Relaxed structures: Fd-3m Gd2Ti2O7(110) on I-42d CuGaS2(110)

1 cell of Gd2Ti2O7(110) on 2 of CuGaS2(110), with [1-10] along [1-10]; the film is strained by +4.7% and +3.3% in the plane and −2.5% along its normal. The learned potential PET-MAD placed the film on the substrate, for up to three pairs of terminations. DFT then relaxed up to 6 Å on each side of the interface, with the rest of the substrate held and the rest of the film rigid, and the same atoms of each slab alone.

The interface (24 Cu, 24 Ga, 24 Gd, 84 O, 48 S and 24 Ti atoms), relaxed in r2SCAN+rVV10:
228
Lattice="4.3727 6.0972 0 -8.5019 6.0972 0 0 0 57.6" pbc="T T F"
S -3.189 2.337 6.754
S -5.254 8.434 6.754
S -7.486 5.406 7.079
S -1.048 5.406 7.079
Cu -1.369 3.237 7.608
Ga -5.573 6.471 7.599
Ga 0.864 6.471 7.599
Cu -3.434 9.334 7.608
Cu -6.149 8.968 8.776
Cu 0.289 8.968 8.776
S 0.088 2.283 8.986
S -4.242 5.25 8.954
S 2.195 5.25 8.954
Ga -2.126 6.092 8.951
Ga 4.312 6.092 8.951
S -1.976 8.38 8.986
S -3.174 2.287 10.82
Ga -1.013 3.061 10.83
S -7.455 5.346 10.838
S -1.018 5.346 10.838
Cu -5.294 6.093 10.816
Cu 1.143 6.093 10.816
S -5.239 8.384 10.82
Ga -3.078 9.158 10.83
Cu 0 0 12.706
S 0.029 2.285 12.708
Ga -4.251 3.049 12.706
Ga 2.186 3.049 12.706
S -4.22 5.337 12.705
S 2.218 5.337 12.705
Cu -2.065 6.097 12.706
S -2.035 8.382 12.708
S -3.187 2.288 14.584
Cu -1.032 3.049 14.582
S -1.003 5.334 14.58
Ga -5.283 6.097 14.582
Ga 1.154 6.097 14.582
S -5.252 8.385 14.584
Cu -3.097 9.146 14.582
S -3.067 11.431 14.58
Ga 0 0 16.458
S 0.031 2.288 16.456
Cu -4.251 3.049 16.458
Cu 2.186 3.049 16.458
S -4.221 5.334 16.46
S 2.216 5.334 16.46
Ga -2.065 6.097 16.458
S -2.033 8.385 16.456
Ga -1.032 3.049 18.334
S -7.438 5.337 18.335
S -1.001 5.337 18.335
Cu -5.283 6.097 18.334
Cu 1.154 6.097 18.334
S -5.254 8.382 18.332
S 1.183 8.382 18.332
Ga -3.097 9.146 18.334
Cu 0 0 20.209
S 0.029 2.285 20.211
Ga -4.251 3.049 20.209
Ga 2.186 3.049 20.209
S -4.22 5.337 20.208
S 2.218 5.337 20.208
Cu -2.065 6.097 20.209
S -2.035 8.382 20.211
S -3.187 2.288 22.087
Cu -1.032 3.049 22.085
S -1.003 5.334 22.084
Ga -5.283 6.097 22.085
Ga 1.154 6.097 22.085
S -5.252 8.385 22.087
Cu -3.097 9.146 22.085
S -3.067 11.431 22.084
S 0.036 2.289 23.946
S -4.196 5.31 23.944
S -2.051 8.379 23.935
Ga -0.003 0.013 23.962
Cu 2.182 3.066 23.968
S 2.218 5.347 23.993
Ga -2.033 6.085 23.964
Cu 0.118 9.11 24.007
Ga -3.284 9.158 25.709
S -0.869 5.302 25.781
Cu -5.274 6.004 25.841
S 1.254 8.267 25.815
Ga -0.966 3.009 25.88
S -5.366 8.322 25.869
S -3.102 11.426 25.856
Cu 1.357 5.932 26.084
Ga -4.482 3.467 26.982
Cu -2.309 6.235 27.139
S -1.983 8.411 27.493
Cu 4.258 6.084 27.701
S -0.103 2.284 27.799
Ga 2.06 3.031 27.82
S -4.23 5.469 27.793
S 2.202 5.237 28.063
O -5.735 8.275 29.325
O -7.502 5.799 29.468
Ti -5.801 6.305 29.811
Gd -3.161 9.244 29.902
O -3.602 6.966 30.21
O -5.494 4.37 30.258
O -0.173 2.443 31.519
Gd 1.872 3.276 31.536
O 1.715 5.687 31.465
Gd 3.967 6.354 31.511
O -6.171 6.846 31.515
O -4.431 10.104 31.478
O -1.95 8.412 31.621
O -3.084 4.579 31.681
Ti -2.673 6.505 31.681
Ti -4.704 3.558 31.752
O -1.04 5.899 32.619
O 0.658 8.305 32.733
Gd -1.424 3.552 32.924
Ti 0.862 6.273 32.971
O -3.733 6.982 33.066
O -5.505 4.355 33.155
Gd -3.361 9.583 33.331
Ti -5.802 6.541 33.371
O -7.603 5.931 33.514
O 0.903 4.354 33.553
O 2.742 6.762 33.561
O -5.961 8.38 33.575
O -2.507 4.072 34.909
O 0.212 6.786 34.945
Ti 1.568 3.27 35.023
O -5.03 6.064 35.006
Ti 3.827 6.274 35
O -2.336 8.558 35.04
Gd -0.139 9.055 34.978
O -4.857 10.465 34.985
O 0.048 2.267 35.058
Gd -2.626 6.33 35.092
O 0.919 4.382 36.434
O -7.632 5.925 36.415
O 2.707 6.817 36.404
O -5.878 8.357 36.407
Gd -1.414 3.351 36.731
Ti -5.802 6.384 36.708
Gd -3.552 9.375 36.721
Ti 0.683 6.352 36.767
O -3.71 6.854 37.045
O -5.51 4.381 37.052
O -1.182 5.912 37.053
O 0.542 8.351 37.071
O -0.343 2.521 38.476
Gd 1.788 3.28 38.496
O -2.828 4.369 38.477
O 1.434 5.943 38.483
Ti -2.599 6.259 38.464
Gd 3.919 6.367 38.474
O -6.323 6.851 38.48
O -2.086 8.434 38.486
Ti -0.436 9.359 38.453
O -4.616 10.201 38.479
O -5.518 4.382 39.927
O -1.195 5.925 39.908
O -3.73 6.817 39.897
O 0.559 8.357 39.901
Gd -1.488 3.278 40.214
Ti 0.635 6.384 40.201
Gd -3.478 9.449 40.224
Ti -5.755 6.352 40.26
O 0.928 4.381 40.545
O -7.619 5.912 40.546
O 2.728 6.854 40.538
O -5.896 8.351 40.564
Ti 1.628 3.261 41.947
O -0.022 2.337 41.98
O -2.551 4.104 41.972
O -5.003 5.943 41.976
Ti 3.839 6.259 41.957
Gd -2.519 6.367 41.967
O 0.114 6.851 41.973
O -2.407 8.619 41.969
Gd -0.277 9.377 41.989
O -4.893 10.466 41.97
O 0.919 4.382 43.42
O -7.632 5.925 43.401
O 2.707 6.817 43.39
O -5.878 8.357 43.394
Gd -1.414 3.351 43.717
Ti -5.802 6.384 43.694
Gd -3.552 9.375 43.707
Ti 0.683 6.352 43.753
O -5.51 4.381 44.038
O -1.182 5.912 44.039
O -3.71 6.854 44.031
O 0.542 8.351 44.057
Gd 3.85 6.322 45.296
O -0.276 2.446 45.375
O -2.746 4.335 45.428
O 1.48 6.026 45.427
Ti -2.614 6.243 45.421
O -2.04 8.362 45.399
Ti -0.512 9.335 45.41
Gd 1.918 2.957 45.513
O -6.293 6.798 45.507
O -4.56 10.167 45.537
O -1.165 5.969 46.849
O 0.556 8.376 46.835
O -5.549 4.352 46.924
O -3.724 6.66 46.867
Ti 0.607 6.458 46.999
Gd -1.465 3.232 47.075
O 0.915 4.357 47.311
O 2.755 6.963 47.372
Ti -5.553 6.225 47.548
Gd -3.479 9.706 47.547
O -5.774 8.309 47.745
O -7.452 5.898 47.968
Ti 1.741 3.565 48.72
O 0.068 2.326 48.843
Gd -2.432 6.32 48.842
Ti 3.74 6.511 48.826
O 0.253 6.833 48.812
O -5.146 10.695 48.781
O -2.36 3.973 48.904
O -2.252 8.502 48.856
Gd -0.2 9.281 48.895
O -4.696 5.673 49.055
O 1.059 4.272 50.31
O 2.76 6.95 50.331
Gd -1 3.386 50.454
Ti 0.609 6.526 50.532
O -1.083 5.696 50.772
O 0.431 8.251 50.908

The strained slab of Fd-3m Gd2Ti2O7(110) alone (24 Gd, 84 O and 24 Ti atoms), relaxed in r2SCAN+rVV10:
132
Lattice="4.3727 6.0972 0 -8.5019 6.0972 0 0 0 34.56" pbc="T T F"
O -5.94 8.249 6.553
O -7.486 5.697 6.659
Ti -5.811 6.522 6.943
Gd -3.064 9.439 6.949
O -5.364 4.274 7.173
O -3.686 6.914 7.176
O 1.749 5.66 8.467
O -4.395 10.065 8.524
Gd -0.327 0.234 8.604
O -0.181 2.429 8.569
Gd 1.897 3.197 8.58
O -1.979 8.415 8.614
Ti -4.674 3.559 8.74
O -3.076 4.595 8.719
Ti -2.698 6.522 8.676
O -6.233 6.831 8.663
O -1.032 5.915 9.585
O 0.673 8.294 9.738
Gd -1.407 3.585 9.949
Ti 0.887 6.252 9.97
O -3.719 6.978 10.098
O -5.512 4.347 10.152
Gd -3.363 9.528 10.387
Ti -5.791 6.498 10.483
O 0.894 4.355 10.598
O -7.594 5.902 10.623
O 2.732 6.71 10.618
O -5.933 8.36 10.666
O -2.485 4.064 11.948
O 0.175 6.779 11.99
Gd -0.12 9.049 12.004
O -4.856 10.443 12.048
O 0.051 2.254 12.106
Ti 1.566 3.258 12.069
O -4.985 6.009 12.072
Ti 3.824 6.245 12.059
O -2.319 8.554 12.097
Gd -2.566 6.325 12.152
O 0.923 4.37 13.488
O -7.629 5.913 13.469
O 2.711 6.805 13.458
O -5.875 8.345 13.462
Gd -1.41 3.34 13.785
Ti 0.686 6.341 13.821
Ti -5.798 6.372 13.763
Gd -3.549 9.363 13.775
O -5.506 4.369 14.106
O -1.178 5.901 14.108
O -3.706 6.842 14.1
O 0.545 8.339 14.125
O -0.339 2.51 15.531
O -2.825 4.357 15.531
O 1.438 5.931 15.537
Ti -2.595 6.248 15.519
Gd 3.922 6.355 15.529
O -6.319 6.839 15.535
O -2.083 8.423 15.541
Ti -0.433 9.347 15.508
O -4.612 10.19 15.534
Gd 1.791 3.269 15.55
O -5.514 4.37 16.981
O -1.192 5.913 16.962
O -3.726 6.805 16.951
O 0.563 8.345 16.955
Gd -1.484 3.266 17.268
Ti -5.751 6.341 17.314
Ti 0.639 6.372 17.256
Gd -3.475 9.437 17.278
O 0.931 4.369 17.599
O -7.616 5.901 17.601
O 2.731 6.842 17.593
O -5.892 8.339 17.618
O -0.018 2.325 19.034
Ti 1.632 3.25 19.001
O -2.548 4.093 19.027
O -4.999 5.931 19.03
Ti 3.842 6.248 19.012
Gd -2.515 6.355 19.022
O 0.118 6.839 19.028
O -2.404 8.607 19.024
Gd -0.273 9.366 19.043
O -4.889 10.454 19.024
O 2.711 6.805 20.444
O -5.875 8.345 20.448
O 0.923 4.37 20.474
O -7.629 5.913 20.455
Ti -5.798 6.372 20.749
Gd -1.41 3.34 20.771
Ti 0.686 6.341 20.807
Gd -3.549 9.363 20.761
O -5.506 4.369 21.092
O -1.178 5.901 21.094
O -3.706 6.842 21.086
O 0.545 8.339 21.111
O -0.272 2.434 22.429
Gd 3.853 6.31 22.351
O -2.742 4.323 22.482
O 1.484 6.014 22.481
Ti -2.61 6.232 22.476
O -2.037 8.35 22.454
Ti -0.508 9.324 22.465
Gd 1.921 2.946 22.567
O -6.289 6.786 22.562
O -4.556 10.156 22.592
O -1.162 5.958 23.904
O -3.721 6.649 23.921
O 0.56 8.365 23.889
O -5.545 4.34 23.979
Gd -1.462 3.221 24.13
Ti 0.61 6.447 24.054
O 0.918 4.345 24.366
O 2.758 6.951 24.426
Ti -5.549 6.214 24.603
Gd -3.475 9.694 24.602
O -5.771 8.298 24.799
O -7.449 5.887 25.023
Ti 1.744 3.554 25.775
O -5.142 10.684 25.836
O 0.071 2.314 25.897
Gd -2.428 6.309 25.896
Ti 3.743 6.499 25.881
O 0.257 6.821 25.866
O -2.248 8.491 25.911
Gd -0.196 9.27 25.95
O -2.356 3.962 25.958
O -4.692 5.661 26.11
O 1.062 4.261 27.364
O 2.764 6.938 27.386
Gd -0.996 3.374 27.508
Ti 0.613 6.514 27.587
O -1.079 5.684 27.826
O 0.435 8.239 27.962
